Relaxed structures from a DFT study of CH3CC adsorbed on Ir(111)

They can include metastable forms and reference structures, such as a clean host or a free molecule. Learned potentials proposed many of the starting structures, and made any amorphous part.

A slab (C3H3Ir96), relaxed in rev-vdW-DF2 with the first 64 atoms held:
102
Lattice="10.9144 0 0 -5.4572 9.4522 0 0 0 27.5" pbc="T T F"
Ir 1.364 0.788 6
Ir 4.093 0.788 6
Ir 6.822 0.788 6
Ir 9.55 0.788 6
Ir 0 3.151 6
Ir 2.729 3.151 6
Ir 5.457 3.151 6
Ir 8.186 3.151 6
Ir -1.364 5.514 6
Ir 1.364 5.514 6
Ir 4.093 5.514 6
Ir 6.822 5.514 6
Ir -2.729 7.877 6
Ir 0 7.877 6
Ir 2.729 7.877 6
Ir 5.457 7.877 6
Ir 0 0 8.228
Ir 2.729 0 8.228
Ir 5.457 0 8.228
Ir 8.186 0 8.228
Ir -1.364 2.363 8.228
Ir 1.364 2.363 8.228
Ir 4.093 2.363 8.228
Ir 6.822 2.363 8.228
Ir -2.729 4.726 8.228
Ir 0 4.726 8.228
Ir 2.729 4.726 8.228
Ir 5.457 4.726 8.228
Ir -4.093 7.089 8.228
Ir -1.364 7.089 8.228
Ir 1.364 7.089 8.228
Ir 4.093 7.089 8.228
Ir 0 1.575 10.456
Ir 2.729 1.575 10.456
Ir 5.457 1.575 10.456
Ir 8.186 1.575 10.456
Ir -1.364 3.938 10.456
Ir 1.364 3.938 10.456
Ir 4.093 3.938 10.456
Ir 6.822 3.938 10.456
Ir -2.729 6.301 10.456
Ir 0 6.301 10.456
Ir 2.729 6.301 10.456
Ir 5.457 6.301 10.456
Ir -4.093 8.665 10.456
Ir -1.364 8.665 10.456
Ir 1.364 8.665 10.456
Ir 4.093 8.665 10.456
Ir 1.364 0.788 12.684
Ir 4.093 0.788 12.684
Ir 6.822 0.788 12.684
Ir 9.55 0.788 12.684
Ir 0 3.151 12.684
Ir 2.729 3.151 12.684
Ir 5.457 3.151 12.684
Ir 8.186 3.151 12.684
Ir -1.364 5.514 12.684
Ir 1.364 5.514 12.684
Ir 4.093 5.514 12.684
Ir 6.822 5.514 12.684
Ir -2.729 7.877 12.684
Ir 0 7.877 12.684
Ir 2.729 7.877 12.684
Ir 5.457 7.877 12.684
Ir 0 0.001 14.905
Ir 5.453 0.002 14.903
Ir 8.184 0.013 14.893
Ir -1.363 2.373 14.906
Ir 1.367 2.361 14.891
Ir 4.098 2.364 14.896
Ir 6.826 2.379 14.918
Ir -2.726 4.725 14.887
Ir -0.008 4.72 14.906
Ir 2.727 4.726 14.905
Ir 5.471 4.722 14.907
Ir -4.083 7.08 14.907
Ir -1.376 7.078 14.918
Ir 1.352 7.085 14.893
Ir 4.099 7.085 14.896
Ir -2.726 9.447 14.896
Ir 8.189 1.537 17.076
Ir 0.022 1.552 17.084
Ir 2.743 1.567 17.08
Ir 5.459 1.574 17.083
Ir 1.395 3.93 17.084
Ir 4.081 3.928 17.082
Ir 0.035 6.318 17.076
Ir 2.725 6.305 17.078
Ir 5.401 6.334 17.069
Ir -4.09 8.681 17.082
Ir -1.362 8.664 17.083
Ir 1.37 8.662 17.078
Ir 4.088 8.666 17.078
Ir -1.256 3.876 17.174
Ir 6.776 3.933 17.201
Ir -2.747 6.343 17.201
C -2.469 4.576 18.459
C 7.324 5.223 18.871
H 5.739 6.139 19.993
C 6.679 5.596 20.155
H 6.465 4.686 20.737
H -3.554 6.237 20.737

A slab (C3H3Ir96), relaxed in rev-vdW-DF2 with the first 64 atoms held:
102
Lattice="10.9144 0 0 -5.4572 9.4522 0 0 0 27.5" pbc="T T F"
Ir 1.364 0.788 6
Ir 4.093 0.788 6
Ir 6.822 0.788 6
Ir 9.55 0.788 6
Ir 0 3.151 6
Ir 2.729 3.151 6
Ir 5.457 3.151 6
Ir 8.186 3.151 6
Ir -1.364 5.514 6
Ir 1.364 5.514 6
Ir 4.093 5.514 6
Ir 6.822 5.514 6
Ir -2.729 7.877 6
Ir 0 7.877 6
Ir 2.729 7.877 6
Ir 5.457 7.877 6
Ir 0 0 8.228
Ir 2.729 0 8.228
Ir 5.457 0 8.228
Ir 8.186 0 8.228
Ir -1.364 2.363 8.228
Ir 1.364 2.363 8.228
Ir 4.093 2.363 8.228
Ir 6.822 2.363 8.228
Ir -2.729 4.726 8.228
Ir 0 4.726 8.228
Ir 2.729 4.726 8.228
Ir 5.457 4.726 8.228
Ir -4.093 7.089 8.228
Ir -1.364 7.089 8.228
Ir 1.364 7.089 8.228
Ir 4.093 7.089 8.228
Ir 0 1.575 10.456
Ir 2.729 1.575 10.456
Ir 5.457 1.575 10.456
Ir 8.186 1.575 10.456
Ir -1.364 3.938 10.456
Ir 1.364 3.938 10.456
Ir 4.093 3.938 10.456
Ir 6.822 3.938 10.456
Ir -2.729 6.301 10.456
Ir 0 6.301 10.456
Ir 2.729 6.301 10.456
Ir 5.457 6.301 10.456
Ir -4.093 8.665 10.456
Ir -1.364 8.665 10.456
Ir 1.364 8.665 10.456
Ir 4.093 8.665 10.456
Ir 1.364 0.788 12.684
Ir 4.093 0.788 12.684
Ir 6.822 0.788 12.684
Ir 9.55 0.788 12.684
Ir 0 3.151 12.684
Ir 2.729 3.151 12.684
Ir 5.457 3.151 12.684
Ir 8.186 3.151 12.684
Ir -1.364 5.514 12.684
Ir 1.364 5.514 12.684
Ir 4.093 5.514 12.684
Ir 6.822 5.514 12.684
Ir -2.729 7.877 12.684
Ir 0 7.877 12.684
Ir 2.729 7.877 12.684
Ir 5.457 7.877 12.684
Ir 0.004 0.005 14.891
Ir 2.738 0.009 14.898
Ir 5.463 0.013 14.906
Ir 8.186 0.007 14.898
Ir -1.366 2.37 14.901
Ir 1.375 2.371 14.901
Ir 4.109 2.368 14.908
Ir 6.817 2.365 14.906
Ir 0.002 4.729 14.902
Ir 2.747 4.722 14.919
Ir 5.46 4.716 14.899
Ir 8.171 4.716 14.922
Ir -4.088 7.087 14.895
Ir -1.36 7.09 14.894
Ir 1.365 7.089 14.897
Ir 4.095 7.09 14.893
Ir 0.014 1.583 17.081
Ir 2.695 1.566 17.081
Ir 8.245 1.56 17.086
Ir -1.357 3.942 17.083
Ir 1.379 3.941 17.084
Ir -2.708 6.315 17.078
Ir 0.006 6.303 17.079
Ir 2.727 6.322 17.079
Ir 5.464 6.379 17.066
Ir 1.378 8.649 17.074
Ir -4.072 8.672 17.079
Ir -1.354 8.655 17.073
Ir 4.102 8.675 17.077
Ir 5.479 1.461 17.174
Ir 4.07 4.011 17.229
Ir 6.858 4.002 17.215
C 5.465 2.85 18.472
C 5.463 4.138 18.882
H 5.456 5.989 19.969
C 5.467 4.907 20.151
H 4.577 4.641 20.742
H 6.37 4.657 20.73

A slab (C3H3Ir96), relaxed in rev-vdW-DF2 with the first 64 atoms held:
102
Lattice="10.9144 0 0 -5.4572 9.4522 0 0 0 27.5" pbc="T T F"
Ir 1.364 0.788 6
Ir 4.093 0.788 6
Ir 6.822 0.788 6
Ir 9.55 0.788 6
Ir 0 3.151 6
Ir 2.729 3.151 6
Ir 5.457 3.151 6
Ir 8.186 3.151 6
Ir -1.364 5.514 6
Ir 1.364 5.514 6
Ir 4.093 5.514 6
Ir 6.822 5.514 6
Ir -2.729 7.877 6
Ir 0 7.877 6
Ir 2.729 7.877 6
Ir 5.457 7.877 6
Ir 0 0 8.228
Ir 2.729 0 8.228
Ir 5.457 0 8.228
Ir 8.186 0 8.228
Ir -1.364 2.363 8.228
Ir 1.364 2.363 8.228
Ir 4.093 2.363 8.228
Ir 6.822 2.363 8.228
Ir -2.729 4.726 8.228
Ir 0 4.726 8.228
Ir 2.729 4.726 8.228
Ir 5.457 4.726 8.228
Ir -4.093 7.089 8.228
Ir -1.364 7.089 8.228
Ir 1.364 7.089 8.228
Ir 4.093 7.089 8.228
Ir 0 1.575 10.456
Ir 2.729 1.575 10.456
Ir 5.457 1.575 10.456
Ir 8.186 1.575 10.456
Ir -1.364 3.938 10.456
Ir 1.364 3.938 10.456
Ir 4.093 3.938 10.456
Ir 6.822 3.938 10.456
Ir -2.729 6.301 10.456
Ir 0 6.301 10.456
Ir 2.729 6.301 10.456
Ir 5.457 6.301 10.456
Ir -4.093 8.665 10.456
Ir -1.364 8.665 10.456
Ir 1.364 8.665 10.456
Ir 4.093 8.665 10.456
Ir 1.364 0.788 12.684
Ir 4.093 0.788 12.684
Ir 6.822 0.788 12.684
Ir 9.55 0.788 12.684
Ir 0 3.151 12.684
Ir 2.729 3.151 12.684
Ir 5.457 3.151 12.684
Ir 8.186 3.151 12.684
Ir -1.364 5.514 12.684
Ir 1.364 5.514 12.684
Ir 4.093 5.514 12.684
Ir 6.822 5.514 12.684
Ir -2.729 7.877 12.684
Ir 0 7.877 12.684
Ir 2.729 7.877 12.684
Ir 5.457 7.877 12.684
Ir 1.352 2.349 14.919
Ir -1.346 2.351 14.915
Ir 4.086 2.354 14.893
Ir 6.834 2.354 14.897
Ir -2.725 4.722 14.906
Ir 0.005 4.719 14.895
Ir 2.727 4.721 14.902
Ir 5.46 4.73 14.894
Ir -4.091 7.095 14.901
Ir -1.36 7.085 14.893
Ir 1.373 7.087 14.893
Ir 4.106 7.095 14.907
Ir -2.74 9.444 14.906
Ir 0.001 9.447 14.904
Ir -5.454 9.451 14.89
Ir 2.748 9.45 14.907
Ir 2.781 1.584 17.076
Ir 5.465 1.567 17.079
Ir 8.15 1.589 17.079
Ir 4.103 3.926 17.078
Ir 6.826 3.926 17.079
Ir -1.361 3.961 17.081
Ir 1.381 3.955 17.08
Ir 5.472 6.242 17.075
Ir -2.709 6.288 17.088
Ir 0.015 6.298 17.078
Ir 2.735 6.291 17.085
Ir -1.346 8.653 17.084
Ir 1.369 8.65 17.08
Ir 0.006 1.656 17.243
Ir -4.014 8.605 17.176
Ir 4.045 8.61 17.168
C 5.477 9.268 18.412
C -0.027 1.019 19.092
C -0.067 1.513 20.47
H -0.152 2.605 20.511
H 9.999 1.052 21.003
H 0.853 1.197 20.994

A slab (C3H3Ir96), relaxed in rev-vdW-DF2 with the first 64 atoms held:
102
Lattice="10.9144 0 0 -5.4572 9.4522 0 0 0 27.5" pbc="T T F"
Ir 1.364 0.788 6
Ir 4.093 0.788 6
Ir 6.822 0.788 6
Ir 9.55 0.788 6
Ir 0 3.151 6
Ir 2.729 3.151 6
Ir 5.457 3.151 6
Ir 8.186 3.151 6
Ir -1.364 5.514 6
Ir 1.364 5.514 6
Ir 4.093 5.514 6
Ir 6.822 5.514 6
Ir -2.729 7.877 6
Ir 0 7.877 6
Ir 2.729 7.877 6
Ir 5.457 7.877 6
Ir 0 0 8.228
Ir 2.729 0 8.228
Ir 5.457 0 8.228
Ir 8.186 0 8.228
Ir -1.364 2.363 8.228
Ir 1.364 2.363 8.228
Ir 4.093 2.363 8.228
Ir 6.822 2.363 8.228
Ir -2.729 4.726 8.228
Ir 0 4.726 8.228
Ir 2.729 4.726 8.228
Ir 5.457 4.726 8.228
Ir -4.093 7.089 8.228
Ir -1.364 7.089 8.228
Ir 1.364 7.089 8.228
Ir 4.093 7.089 8.228
Ir 0 1.575 10.456
Ir 2.729 1.575 10.456
Ir 5.457 1.575 10.456
Ir 8.186 1.575 10.456
Ir -1.364 3.938 10.456
Ir 1.364 3.938 10.456
Ir 4.093 3.938 10.456
Ir 6.822 3.938 10.456
Ir -2.729 6.301 10.456
Ir 0 6.301 10.456
Ir 2.729 6.301 10.456
Ir 5.457 6.301 10.456
Ir -4.093 8.665 10.456
Ir -1.364 8.665 10.456
Ir 1.364 8.665 10.456
Ir 4.093 8.665 10.456
Ir 1.364 0.788 12.684
Ir 4.093 0.788 12.684
Ir 6.822 0.788 12.684
Ir 9.55 0.788 12.684
Ir 0 3.151 12.684
Ir 2.729 3.151 12.684
Ir 5.457 3.151 12.684
Ir 8.186 3.151 12.684
Ir -1.364 5.514 12.684
Ir 1.364 5.514 12.684
Ir 4.093 5.514 12.684
Ir 6.822 5.514 12.684
Ir -2.729 7.877 12.684
Ir 0 7.877 12.684
Ir 2.729 7.877 12.684
Ir 5.457 7.877 12.684
Ir 1.352 2.349 14.919
Ir -1.346 2.351 14.915
Ir 4.086 2.354 14.893
Ir 6.834 2.354 14.897
Ir -2.724 4.722 14.906
Ir 0.005 4.719 14.895
Ir 2.728 4.721 14.902
Ir 5.46 4.73 14.894
Ir -4.091 7.095 14.902
Ir -1.36 7.085 14.893
Ir 1.373 7.087 14.892
Ir 4.106 7.094 14.907
Ir -2.74 9.444 14.906
Ir 0.002 9.447 14.904
Ir 2.748 9.45 14.907
Ir -5.454 9.451 14.89
Ir 2.782 1.584 17.076
Ir 5.466 1.567 17.079
Ir 8.151 1.588 17.079
Ir 4.104 3.926 17.078
Ir 6.826 3.926 17.079
Ir -1.36 3.961 17.081
Ir 1.382 3.956 17.08
Ir 5.473 6.242 17.076
Ir -2.708 6.288 17.088
Ir 0.016 6.298 17.078
Ir 2.736 6.291 17.085
Ir -1.345 8.653 17.084
Ir 1.37 8.65 17.08
Ir 0.006 1.656 17.243
Ir -4.014 8.604 17.175
Ir 4.046 8.611 17.169
C 5.476 9.268 18.412
C 0 1.02 19.092
C 0.002 1.513 20.471
H -0.046 2.607 20.515
H 10.063 1.079 21.019
H 0.92 1.165 20.978

A slab (C3H3Ir96), relaxed in rev-vdW-DF2 with the first 64 atoms held:
102
Lattice="10.9144 0 0 -5.4572 9.4522 0 0 0 27.5" pbc="T T F"
Ir 1.364 0.788 6
Ir 4.093 0.788 6
Ir 6.822 0.788 6
Ir 9.55 0.788 6
Ir 0 3.151 6
Ir 2.729 3.151 6
Ir 5.457 3.151 6
Ir 8.186 3.151 6
Ir -1.364 5.514 6
Ir 1.364 5.514 6
Ir 4.093 5.514 6
Ir 6.822 5.514 6
Ir -2.729 7.877 6
Ir 0 7.877 6
Ir 2.729 7.877 6
Ir 5.457 7.877 6
Ir 0 0 8.228
Ir 2.729 0 8.228
Ir 5.457 0 8.228
Ir 8.186 0 8.228
Ir -1.364 2.363 8.228
Ir 1.364 2.363 8.228
Ir 4.093 2.363 8.228
Ir 6.822 2.363 8.228
Ir -2.729 4.726 8.228
Ir 0 4.726 8.228
Ir 2.729 4.726 8.228
Ir 5.457 4.726 8.228
Ir -4.093 7.089 8.228
Ir -1.364 7.089 8.228
Ir 1.364 7.089 8.228
Ir 4.093 7.089 8.228
Ir 0 1.575 10.456
Ir 2.729 1.575 10.456
Ir 5.457 1.575 10.456
Ir 8.186 1.575 10.456
Ir -1.364 3.938 10.456
Ir 1.364 3.938 10.456
Ir 4.093 3.938 10.456
Ir 6.822 3.938 10.456
Ir -2.729 6.301 10.456
Ir 0 6.301 10.456
Ir 2.729 6.301 10.456
Ir 5.457 6.301 10.456
Ir -4.093 8.665 10.456
Ir -1.364 8.665 10.456
Ir 1.364 8.665 10.456
Ir 4.093 8.665 10.456
Ir 1.364 0.788 12.684
Ir 4.093 0.788 12.684
Ir 6.822 0.788 12.684
Ir 9.55 0.788 12.684
Ir 0 3.151 12.684
Ir 2.729 3.151 12.684
Ir 5.457 3.151 12.684
Ir 8.186 3.151 12.684
Ir -1.364 5.514 12.684
Ir 1.364 5.514 12.684
Ir 4.093 5.514 12.684
Ir 6.822 5.514 12.684
Ir -2.729 7.877 12.684
Ir 0 7.877 12.684
Ir 2.729 7.877 12.684
Ir 5.457 7.877 12.684
Ir 0.003 0.002 14.898
Ir -1.359 2.359 14.896
Ir 1.367 2.362 14.897
Ir 4.099 2.354 14.901
Ir 6.827 2.351 14.9
Ir -2.719 4.725 14.901
Ir 0.008 4.734 14.897
Ir 2.728 4.729 14.902
Ir 5.461 4.724 14.89
Ir -4.086 7.089 14.899
Ir -1.349 7.094 14.906
Ir 1.362 7.095 14.912
Ir 4.092 7.091 14.899
Ir -2.721 9.45 14.897
Ir 0.003 9.437 14.911
Ir 2.717 9.437 14.925
Ir 0.014 1.577 17.079
Ir 2.743 1.569 17.076
Ir 5.462 1.624 17.082
Ir 8.212 1.586 17.077
Ir -1.341 3.936 17.08
Ir 1.373 3.936 17.075
Ir 4.106 3.929 17.079
Ir 6.838 3.928 17.081
Ir -2.767 6.271 17.08
Ir 2.79 6.261 17.085
Ir 5.471 6.293 17.081
Ir -4.077 8.663 17.078
Ir 4.138 8.664 17.081
Ir -0.009 6.239 17.177
Ir -1.423 8.675 17.189
Ir 1.483 8.707 17.275
C -0.13 7.801 18.441
C 0.928 8.368 19.114
C 1.383 8.584 20.49
H 2.348 9.103 20.526
H 1.464 7.611 21.004
H 0.623 9.173 21.033
